Relaxed crystal structures

Ni5O8 (R-3m), relaxed in r2SCAN+U+rVV10:
{"group": "R-3m", "cell": {"a": 5.635, "c": 14.341}, "sites": [["Ni", "3a", 0, 0, 0], ["Ni", "3b", 0, 0, 0.5], ["Ni", "9d", 0.5, 0, 0.5], ["O", "6c", 0, 0, 0.2331], ["O", "18h", 0.1541, 0.8459, 0.0967]]}

Na2Ni3O5 (P-1), relaxed in r2SCAN+U+rVV10:
{"group": "P-1", "cell": {"a": 5.106, "b": 6.024, "c": 6.833, "alpha": 104.83, "beta": 98.74, "gamma": 106.12}, "sites": [["Na", "2i", 0.2076, 0.4046, 0.4094], ["Na", "2i", 0.3995, 0.8006, 0.7955], ["Ni", "1a", 0, 0, 0], ["Ni", "1c", 0, 0.5, 0], ["Ni", "2i", 0.2031, 0.9005, 0.3952], ["Ni", "2i", 0.3994, 0.2972, 0.8052], ["O", "2i", 0.0707, 0.4186, 0.7283], ["O", "2i", 0.0772, 0.9744, 0.698], ["O", "2i", 0.2667, 0.8162, 0.0919], ["O", "2i", 0.2761, 0.3653, 0.0816], ["O", "2i", 0.4945, 0.2097, 0.5182]]}

Na4Ni5O10 (P-1), relaxed in r2SCAN+U+rVV10:
{"group": "P-1", "cell": {"a": 5.103, "b": 6.235, "c": 6.816, "alpha": 109.91, "beta": 96.37, "gamma": 106.21}, "sites": [["Na", "2i", 0.1855, 0.8788, 0.374], ["Na", "2i", 0.399, 0.3058, 0.8101], ["Ni", "1a", 0, 0, 0], ["Ni", "2i", 0.2036, 0.4027, 0.4026], ["Ni", "2i", 0.3984, 0.8007, 0.7958], ["O", "2i", 0.1024, 0.9059, 0.7104], ["O", "2i", 0.1297, 0.4893, 0.6761], ["O", "2i", 0.3157, 0.3192, 0.1404], ["O", "2i", 0.3313, 0.8846, 0.0737], ["O", "2i", 0.4796, 0.7241, 0.5226]]}

LiNi3O4 (C2/m), relaxed in r2SCAN+U+rVV10:
{"group": "C2/m", "cell": {"a": 8.209, "b": 8.246, "c": 5.807, "beta": 134.68}, "sites": [["Li", "2a", 0, 0, 0], ["Li", "2c", 0, 0, 0.5], ["Ni", "2b", 0, 0.5, 0], ["Ni", "2d", 0, 0.5, 0.5], ["Ni", "4e", 0.25, 0.25, 0], ["Ni", "4f", 0.25, 0.25, 0.5], ["O", "4g", 0, 0.2453, 0], ["O", "4h", 0, 0.2698, 0.5], ["O", "4i", 0.2629, 0, 0.9872], ["O", "4i", 0.2816, 0, 0.531]]}

LiNi2O4 (Imma), relaxed in r2SCAN+U+rVV10:
{"group": "Imma", "cell": {"a": 5.55, "b": 5.556, "c": 8.298}, "sites": [["Li", "4e", 0, 0.25, 0.6377], ["Ni", "4a", 0, 0, 0], ["Ni", "4c", 0.25, 0.25, 0.25], ["O", "8h", 0, 0.0248, 0.2241], ["O", "8i", 0.2232, 0.25, 0.0008]]}

HgNi2O4 (I41/amd), relaxed in r2SCAN+U+rVV10:
{"group": "I4_1/amd", "origin": 2, "cell": {"a": 5.724, "c": 9.489}, "sites": [["Hg", "4a", 0, 0.75, 0.125], ["Ni", "8d", 0, 0, 0.5], ["O", "16h", 0, 0.0352, 0.2756]]}
